Relaxed structures: Cmcm Zr3AlN(010) on P213 RuSi(110)

2 cells of Zr3AlN(010) on 2 of RuSi(110), with [100] along [1-10]; the film is strained by +4.7% and −1.1% in the plane and −0.9% along its normal. The learned potential PET-MAD placed the film on the substrate, for up to three pairs of terminations. DFT then relaxed up to 6 Å on each side of the interface, with the rest of the substrate held and the rest of the film rigid, and the same atoms of each slab alone.

The interface (8 Al, 8 N, 56 Ru, 56 Si and 24 Zr atoms), relaxed in r2SCAN+rVV10:
152
Lattice="0 6.6485 0 -9.4023 0 0 0 0 48" pbc="T T F"
Si -6.559 3.233 7.204
Si -1.858 3.233 7.204
Ru -8.878 2.634 7.727
Ru -4.176 2.634 7.727
Si -7.508 0.644 7.876
Si -2.806 0.644 7.876
Ru -5.184 0.105 8.473
Ru -0.482 0.105 8.473
Ru -7.497 4.997 8.598
Ru -2.796 4.997 8.598
Si -5.087 4.452 9.14
Si -0.386 4.452 9.14
Ru -6.482 2.418 9.414
Ru -1.78 2.418 9.414
Si -8.963 1.733 9.941
Si -4.262 1.733 9.941
Si -6.613 6.608 10.39
Si -1.912 6.608 10.39
Si -7.447 3.952 10.982
Si -2.746 3.952 10.982
Ru -8.857 5.855 10.985
Ru -4.156 5.855 10.985
Ru -5.256 3.335 11.797
Ru -0.555 3.335 11.797
Ru -7.604 1.663 11.873
Ru -2.903 1.663 11.873
Si -5.114 1.078 12.645
Si -0.413 1.078 12.645
Ru -6.487 5.785 12.645
Ru -1.786 5.785 12.645
Si -8.99 4.986 13.228
Si -4.288 4.986 13.228
Si -6.639 3.324 13.723
Si -1.938 3.324 13.723
Si -7.465 0.584 14.307
Si -2.763 0.584 14.307
Ru -8.838 2.525 14.307
Ru -4.136 2.525 14.307
Ru -5.266 0 15.105
Ru -0.565 0 15.105
Ru -7.616 4.986 15.17
Ru -2.915 4.986 15.17
Ru -6.487 2.461 15.969
Ru -1.786 2.461 15.969
Si -5.114 4.403 15.969
Si -0.413 4.403 15.969
Si -8.99 1.662 16.552
Si -4.288 1.662 16.552
Si -6.639 0 17.047
Si -1.938 0 17.047
Si -7.465 3.908 17.631
Si -2.763 3.908 17.631
Ru -8.838 5.85 17.631
Ru -4.136 5.85 17.631
Ru -5.266 3.324 18.43
Ru -0.565 3.324 18.43
Ru -7.616 1.662 18.494
Ru -2.915 1.662 18.494
Si -5.114 1.078 19.293
Si -0.413 1.078 19.293
Ru -6.487 5.785 19.293
Ru -1.786 5.785 19.293
Si -8.99 4.986 19.877
Si -4.288 4.986 19.877
Si -6.639 3.324 20.371
Si -1.938 3.324 20.371
Si -7.465 0.584 20.955
Si -2.763 0.584 20.955
Ru -8.838 2.525 20.955
Ru -4.136 2.525 20.955
Ru -5.266 0 21.754
Ru -0.565 0 21.754
Ru -7.616 4.986 21.819
Ru -2.915 4.986 21.819
Ru -6.487 2.461 22.617
Ru -1.786 2.461 22.617
Si -5.114 4.403 22.617
Si -0.413 4.403 22.617
Si -8.99 1.662 23.201
Si -4.288 1.662 23.201
Si -6.639 0 23.696
Si -1.938 0 23.696
Si -7.465 3.908 24.279
Si -2.763 3.908 24.279
Ru -8.838 5.85 24.279
Ru -4.136 5.85 24.279
Ru -0.579 3.346 25.025
Ru -2.902 1.649 25.143
Ru -7.615 1.652 25.106
Ru -5.217 3.305 25.081
Si -0.454 1.053 25.848
Ru -6.516 5.756 25.907
Si -5.076 1.051 26.011
Ru -1.797 5.769 25.972
Si -9.015 4.998 26.56
Si -4.276 4.989 26.581
Si -6.777 3.443 26.783
Si -1.92 3.296 27
Ru -8.925 2.506 27.444
Si -7.566 0.454 27.657
Ru -4.065 2.436 27.696
Si -2.748 0.48 27.766
Ru -5.241 6.612 28.352
Ru -2.914 4.845 28.523
Ru -7.589 4.885 28.511
Ru -0.553 6.557 28.579
Ru -6.598 2.363 28.812
Si -0.405 4.292 29.213
Ru -1.688 2.338 29.277
Si -5.179 4.532 29.437
Si -8.802 1.695 29.638
Si -4.868 1.566 30.041
Zr -3.015 6.585 30.826
Zr -6.931 6.562 30.891
Zr -7.011 3.256 31.149
Zr -3.172 3.32 31.058
Zr -0.387 1.636 32.046
Zr -0.329 4.944 31.971
N -2.667 4.998 32.436
N -7.349 1.583 32.543
N -2.679 1.613 32.533
N -7.399 4.993 32.478
Zr -5.025 4.951 32.947
Zr -5.008 1.587 32.961
Zr -7.742 6.614 33.91
Zr -2.343 6.611 33.904
Zr -7.779 3.291 33.966
Zr -2.316 3.296 33.951
Al -5.047 3.291 35.321
Al -0.344 4.972 35.347
Al -5.043 6.599 35.328
Al -0.346 1.604 35.355
Zr -7.074 1.625 36.71
Zr -3.021 1.625 36.711
Zr -7.074 4.949 36.71
Zr -3.021 4.949 36.711
Zr -0.343 3.286 37.736
Zr -0.343 6.61 37.736
N -7.392 3.287 38.17
N -2.699 3.286 38.17
N -7.392 6.612 38.17
N -2.699 6.61 38.17
Zr -5.048 3.286 38.545
Zr -5.048 6.61 38.545
Zr -7.71 1.624 39.645
Zr -2.379 1.622 39.643
Zr -7.71 4.949 39.645
Zr -2.379 4.947 39.643
Al -5.044 1.626 40.837
Al -5.044 4.95 40.837
Al -0.347 3.285 40.873
Al -0.347 6.609 40.873

The strained slab of Cmcm Zr3AlN(010) alone (8 Al, 8 N and 24 Zr atoms), relaxed in r2SCAN+rVV10:
40
Lattice="0 6.6485 0 -9.4023 0 0 0 0 23.04" pbc="T T F"
Zr -6.901 3.288 6.672
Zr -3.302 3.288 6.672
Zr -6.901 6.612 6.672
Zr -3.302 6.612 6.672
Zr -0.401 1.626 7.55
Zr -0.401 4.95 7.55
N -7.405 1.626 7.963
N -2.799 1.626 7.963
N -7.405 4.95 7.963
N -2.799 4.95 7.963
Zr -5.102 1.626 8.582
Zr -5.102 4.95 8.582
Zr -7.837 3.288 9.443
Zr -2.366 3.288 9.444
Zr -7.837 6.612 9.443
Zr -2.366 6.612 9.444
Al -0.4 1.626 10.863
Al -5.101 3.288 10.911
Al -0.4 4.95 10.863
Al -5.101 6.612 10.911
Zr -7.128 1.626 12.238
Zr -3.075 1.626 12.239
Zr -7.128 4.951 12.238
Zr -3.075 4.95 12.239
Zr -0.397 3.287 13.264
Zr -0.397 6.612 13.264
N -7.446 3.289 13.697
N -2.753 3.287 13.698
N -7.446 6.613 13.697
N -2.753 6.612 13.698
Zr -5.103 3.287 14.073
Zr -5.103 6.611 14.073
Zr -7.764 1.626 15.172
Zr -2.433 1.624 15.17
Zr -2.433 4.948 15.17
Zr -7.764 4.95 15.172
Al -5.098 1.627 16.364
Al -0.401 3.286 16.4
Al -5.098 4.952 16.364
Al -0.401 6.61 16.4

The interface (8 Al, 8 N, 56 Ru, 56 Si and 24 Zr atoms), relaxed in r2SCAN+rVV10:
152
Lattice="0 6.6485 0 -9.4023 0 0 0 0 48" pbc="T T F"
Si -6.559 3.233 7.404
Si -1.858 3.233 7.404
Ru -8.878 2.634 7.927
Ru -4.176 2.634 7.927
Si -7.508 0.644 8.076
Si -2.806 0.644 8.076
Ru -5.184 0.105 8.674
Ru -0.482 0.105 8.674
Ru -7.497 4.997 8.799
Ru -2.796 4.997 8.799
Si -5.087 4.452 9.341
Si -0.386 4.452 9.341
Ru -6.482 2.418 9.614
Ru -1.78 2.418 9.614
Si -8.963 1.733 10.142
Si -4.262 1.733 10.142
Si -6.613 6.608 10.591
Si -1.912 6.608 10.591
Si -7.447 3.952 11.183
Si -2.746 3.952 11.183
Ru -8.857 5.855 11.186
Ru -4.156 5.855 11.186
Ru -5.256 3.335 11.998
Ru -0.555 3.335 11.998
Ru -7.604 1.663 12.073
Ru -2.903 1.663 12.073
Si -5.114 1.078 12.845
Si -0.413 1.078 12.845
Ru -6.487 5.785 12.845
Ru -1.786 5.785 12.845
Si -8.99 4.986 13.429
Si -4.288 4.986 13.429
Si -6.639 3.324 13.924
Si -1.938 3.324 13.924
Si -7.465 0.584 14.507
Si -2.763 0.584 14.507
Ru -8.838 2.525 14.507
Ru -4.136 2.525 14.507
Ru -5.266 0 15.306
Ru -0.565 0 15.306
Ru -7.616 4.986 15.371
Ru -2.915 4.986 15.371
Ru -6.487 2.461 16.169
Ru -1.786 2.461 16.169
Si -5.114 4.403 16.169
Si -0.413 4.403 16.169
Si -8.99 1.662 16.753
Si -4.288 1.662 16.753
Si -6.639 0 17.248
Si -1.938 0 17.248
Si -7.465 3.908 17.832
Si -2.763 3.908 17.832
Ru -8.838 5.85 17.832
Ru -4.136 5.85 17.832
Ru -5.266 3.324 18.63
Ru -0.565 3.324 18.63
Ru -7.616 1.662 18.695
Ru -2.915 1.662 18.695
Si -5.114 1.078 19.494
Si -0.413 1.078 19.494
Ru -6.487 5.785 19.494
Ru -1.786 5.785 19.494
Si -8.99 4.986 20.078
Si -4.288 4.986 20.078
Si -6.639 3.324 20.572
Si -1.938 3.324 20.572
Si -7.465 0.584 21.156
Si -2.763 0.584 21.156
Ru -8.838 2.525 21.156
Ru -4.136 2.525 21.156
Ru -5.266 0 21.954
Ru -0.565 0 21.954
Ru -7.616 4.986 22.019
Ru -2.915 4.986 22.019
Ru -6.487 2.461 22.818
Ru -1.786 2.461 22.818
Si -5.114 4.403 22.818
Si -0.413 4.403 22.818
Si -8.99 1.662 23.402
Si -4.288 1.662 23.402
Si -6.639 0 23.896
Si -1.938 0 23.896
Si -7.465 3.908 24.48
Si -2.763 3.908 24.48
Ru -8.838 5.85 24.48
Ru -4.136 5.85 24.48
Ru -7.602 1.659 25.321
Ru -2.909 1.653 25.34
Ru -5.254 3.328 25.278
Ru -0.557 3.314 25.261
Si -0.406 1.04 26.111
Ru -6.473 5.803 26.138
Ru -1.818 5.762 26.107
Si -5.103 1.076 26.155
Si -9.024 4.992 26.736
Si -4.294 5 26.747
Si -1.913 3.263 27.203
Si -6.62 3.362 27.186
Ru -8.803 2.5 27.73
Si -2.79 0.515 27.831
Si -7.409 0.582 27.84
Ru -4.126 2.481 27.818
Ru -2.895 4.888 28.647
Ru -7.611 4.982 28.618
Ru -0.578 6.558 28.57
Ru -5.267 0.016 28.777
Ru -1.706 2.345 29.422
Ru -6.493 2.549 29.444
Si -5.043 4.433 29.609
Si -0.368 4.411 29.605
Si -8.928 1.545 29.856
Si -4.142 1.648 30.116
Al -2.236 6.501 30.519
Al -6.908 0.685 30.898
Al -2.785 3.795 30.968
Al -7.149 4.607 31.005
Zr -4.805 6.141 32.049
Zr -9.26 6.255 32.007
Zr -9.185 2.998 32.12
Zr -5.295 2.955 32.235
Zr -2.507 1.392 32.994
Zr -2.426 4.72 33.429
N -0.096 1.303 33.541
N -4.79 1.276 33.632
N -0.091 4.649 33.615
N -4.824 4.616 33.682
Zr -7.137 1.261 34.072
Zr -7.174 4.645 34.068
Zr -0.434 2.963 35.036
Zr -0.392 6.344 35.037
Zr -4.471 2.954 35.083
Zr -4.497 6.307 35.071
Al -2.443 1.309 36.354
Al -2.443 4.633 36.354
Al -7.144 2.968 36.483
Al -7.144 6.292 36.483
Zr -9.115 1.306 37.885
Zr -5.179 1.305 37.89
Zr -9.115 4.63 37.885
Zr -5.179 4.629 37.89
Zr -2.442 2.968 38.66
Zr -2.442 6.292 38.66
N -4.692 2.967 39.359
N -0.197 2.97 39.355
N -4.692 6.292 39.359
N -0.197 6.295 39.355
Zr -7.153 2.966 39.765
Zr -7.153 6.29 39.765
Zr -4.176 1.306 40.679
Zr -0.715 1.311 40.677
Zr -4.176 4.63 40.679
Zr -0.715 4.635 40.677

The strained slab of Cmcm Zr3AlN(010) alone (8 Al, 8 N and 24 Zr atoms), relaxed in r2SCAN+rVV10:
40
Lattice="0 6.6485 0 -9.4023 0 0 0 0 23.04" pbc="T T F"
Al -7.09 1.292 6.574
Al -7.09 4.616 6.574
Al -2.39 2.954 6.722
Al -2.39 6.279 6.722
Zr -9.074 2.954 7.878
Zr -5.108 2.954 7.879
Zr -9.074 6.278 7.878
Zr -5.108 6.278 7.879
Zr -2.39 1.292 8.957
Zr -2.39 4.616 8.957
N -4.749 1.292 9.32
N -0.031 1.292 9.318
N -4.749 4.616 9.32
N -0.031 4.616 9.318
Zr -7.091 1.292 9.82
Zr -7.091 4.616 9.82
Zr -4.414 2.954 10.797
Zr -0.366 2.954 10.796
Zr -4.414 6.278 10.797
Zr -0.366 6.279 10.796
Al -2.389 1.294 12.076
Al -2.389 4.618 12.076
Al -7.09 2.953 12.205
Al -7.09 6.277 12.205
Zr -9.061 1.291 13.606
Zr -5.125 1.29 13.612
Zr -9.061 4.615 13.606
Zr -5.125 4.614 13.612
Zr -2.388 2.953 14.382
Zr -2.388 6.277 14.382
N -4.638 2.952 15.081
N -0.143 2.955 15.076
N -4.638 6.277 15.081
N -0.143 6.279 15.076
Zr -7.098 2.951 15.487
Zr -7.098 6.275 15.487
Zr -4.122 1.291 16.401
Zr -0.66 1.296 16.399
Zr -4.122 4.615 16.401
Zr -0.66 4.62 16.399

The interface (8 Al, 8 N, 56 Ru, 56 Si and 24 Zr atoms), relaxed in r2SCAN+rVV10:
152
Lattice="0 6.6485 0 -9.4023 0 0 0 0 48" pbc="T T F"
Si -6.559 3.233 6.932
Si -1.858 3.233 6.932
Ru -8.878 2.634 7.455
Ru -4.176 2.634 7.455
Si -7.508 0.644 7.604
Si -2.806 0.644 7.604
Ru -5.184 0.105 8.202
Ru -0.482 0.105 8.202
Ru -7.497 4.997 8.327
Ru -2.796 4.997 8.327
Si -5.087 4.452 8.869
Si -0.386 4.452 8.869
Ru -6.482 2.418 9.142
Ru -1.78 2.418 9.142
Si -8.963 1.733 9.669
Si -4.262 1.733 9.669
Si -6.613 6.608 10.118
Si -1.912 6.608 10.118
Si -7.447 3.952 10.71
Si -2.746 3.952 10.71
Ru -8.857 5.855 10.714
Ru -4.156 5.855 10.714
Ru -5.256 3.335 11.526
Ru -0.555 3.335 11.526
Ru -7.604 1.663 11.601
Ru -2.903 1.663 11.601
Si -5.114 1.078 12.373
Si -0.413 1.078 12.373
Ru -6.487 5.785 12.373
Ru -1.786 5.785 12.373
Si -8.99 4.986 12.956
Si -4.288 4.986 12.956
Si -6.639 3.324 13.451
Si -1.938 3.324 13.451
Si -7.465 0.584 14.035
Si -2.763 0.584 14.035
Ru -8.838 2.525 14.035
Ru -4.136 2.525 14.035
Ru -5.266 0 14.834
Ru -0.565 0 14.834
Ru -7.616 4.986 14.898
Ru -2.915 4.986 14.898
Ru -6.487 2.461 15.697
Ru -1.786 2.461 15.697
Si -5.114 4.403 15.697
Si -0.413 4.403 15.697
Si -8.99 1.662 16.281
Si -4.288 1.662 16.281
Si -6.639 0 16.775
Si -1.938 0 16.775
Si -7.465 3.908 17.359
Si -2.763 3.908 17.359
Ru -8.838 5.85 17.359
Ru -4.136 5.85 17.359
Ru -7.616 1.662 18.223
Ru -2.915 1.662 18.223
Ru -5.266 3.324 18.158
Ru -0.565 3.324 18.158
Si -5.114 1.078 19.021
Si -0.413 1.078 19.021
Ru -6.487 5.785 19.021
Ru -1.786 5.785 19.021
Si -8.99 4.986 19.605
Si -4.288 4.986 19.605
Si -6.639 3.324 20.1
Si -1.938 3.324 20.1
Si -7.465 0.584 20.683
Si -2.763 0.584 20.683
Ru -8.838 2.525 20.683
Ru -4.136 2.525 20.683
Ru -5.266 0 21.482
Ru -0.565 0 21.482
Ru -7.616 4.986 21.547
Ru -2.915 4.986 21.547
Ru -6.487 2.461 22.346
Ru -1.786 2.461 22.346
Si -5.114 4.403 22.346
Si -0.413 4.403 22.346
Si -8.99 1.662 22.929
Si -4.288 1.662 22.929
Si -6.639 0 23.424
Si -1.938 0 23.424
Si -7.465 3.908 24.008
Si -2.763 3.908 24.008
Ru -8.838 5.85 24.008
Ru -4.136 5.85 24.008
Ru -5.235 3.326 24.81
Ru -0.587 3.332 24.78
Ru -7.616 1.664 24.853
Ru -2.908 1.656 24.871
Si -0.451 1.057 25.6
Ru -6.469 5.791 25.646
Si -5.072 1.083 25.719
Ru -1.834 5.762 25.665
Si -9.027 4.991 26.259
Si -4.227 5.023 26.283
Si -6.738 3.424 26.6
Si -1.864 3.232 26.849
Ru -8.917 2.549 27.222
Si -7.396 0.6 27.288
Ru -4.071 2.517 27.382
Si -2.801 0.538 27.462
Ru -0.575 6.559 28.027
Ru -5.158 0.049 28.144
Ru -7.625 5.028 28.202
Ru -2.805 4.875 28.306
Ru -6.576 2.491 28.705
Si -5.03 4.353 28.704
Si -0.442 4.332 29.136
Si -8.822 1.406 29.238
Ru -1.679 2.293 29.316
Si -1.931 6.433 29.963
Al -6.587 0.535 30.099
Al -6.652 4.383 30.39
Zr -4.389 2.555 30.797
Zr -4.353 5.902 31.083
Zr -8.806 5.998 31.146
Zr -8.492 2.68 31.34
Zr -1.804 4.272 31.958
Zr -1.863 1.028 32.251
N -4.179 0.974 32.526
N -4.12 4.247 32.511
N -8.923 0.969 32.711
N -8.98 4.347 32.742
Zr -6.488 0.942 33.101
Zr -6.524 4.315 33.153
Zr -3.836 2.645 33.972
Zr -3.827 5.93 34.039
Zr -9.276 2.658 34.135
Zr -9.249 5.967 34.127
Al -1.854 0.979 35.484
Al -6.556 2.638 35.472
Al -1.854 4.303 35.484
Al -6.556 5.962 35.472
Zr -8.565 0.976 36.877
Zr -4.554 0.974 36.878
Zr -8.565 4.3 36.877
Zr -4.554 4.298 36.878
Zr -1.853 2.636 37.868
Zr -1.853 5.96 37.868
N -8.925 2.638 38.32
N -4.191 2.637 38.322
N -8.925 5.962 38.32
N -4.191 5.961 38.322
Zr -6.563 2.636 38.72
Zr -6.563 5.96 38.72
Zr -9.251 0.977 39.777
Zr -3.862 0.974 39.773
Zr -9.251 4.301 39.777
Zr -3.862 4.299 39.773
Al -1.86 2.638 41.109
Al -1.86 5.963 41.109

The strained slab of Cmcm Zr3AlN(010) alone (8 Al, 8 N and 24 Zr atoms), relaxed in r2SCAN+rVV10:
40
Lattice="0 6.6485 0 -9.4023 0 0 0 0 25.6" pbc="T T F"
Al -6.576 0.793 7.173
Al -6.576 4.4 7.173
Zr -8.476 2.596 8.516
Zr -4.677 2.596 8.517
Zr -8.622 5.921 8.523
Zr -4.531 5.921 8.525
Zr -1.877 0.94 9.63
Zr -1.877 4.253 9.63
N -8.929 0.944 9.924
N -4.226 0.944 9.926
N -8.929 4.25 9.924
N -4.226 4.249 9.926
Zr -6.577 0.92 10.411
Zr -6.577 4.273 10.411
Zr -9.287 2.597 11.418
Zr -3.868 2.597 11.42
Zr -9.292 5.921 11.43
Zr -3.863 5.921 11.431
Al -1.875 0.937 12.807
Al -6.577 2.596 12.795
Al -1.875 4.261 12.807
Al -6.577 5.92 12.795
Zr -8.586 0.934 14.2
Zr -4.575 0.932 14.201
Zr -8.586 4.258 14.2
Zr -4.575 4.256 14.201
Zr -1.874 2.594 15.191
Zr -1.874 5.918 15.191
N -8.945 2.596 15.643
N -4.212 2.595 15.646
N -8.945 5.92 15.643
N -4.212 5.919 15.646
Zr -6.584 2.594 16.043
Zr -6.584 5.918 16.043
Zr -9.271 0.935 17.1
Zr -3.883 0.933 17.097
Zr -9.271 4.259 17.1
Zr -3.883 4.257 17.097
Al -1.88 2.596 18.432
Al -1.88 5.921 18.432
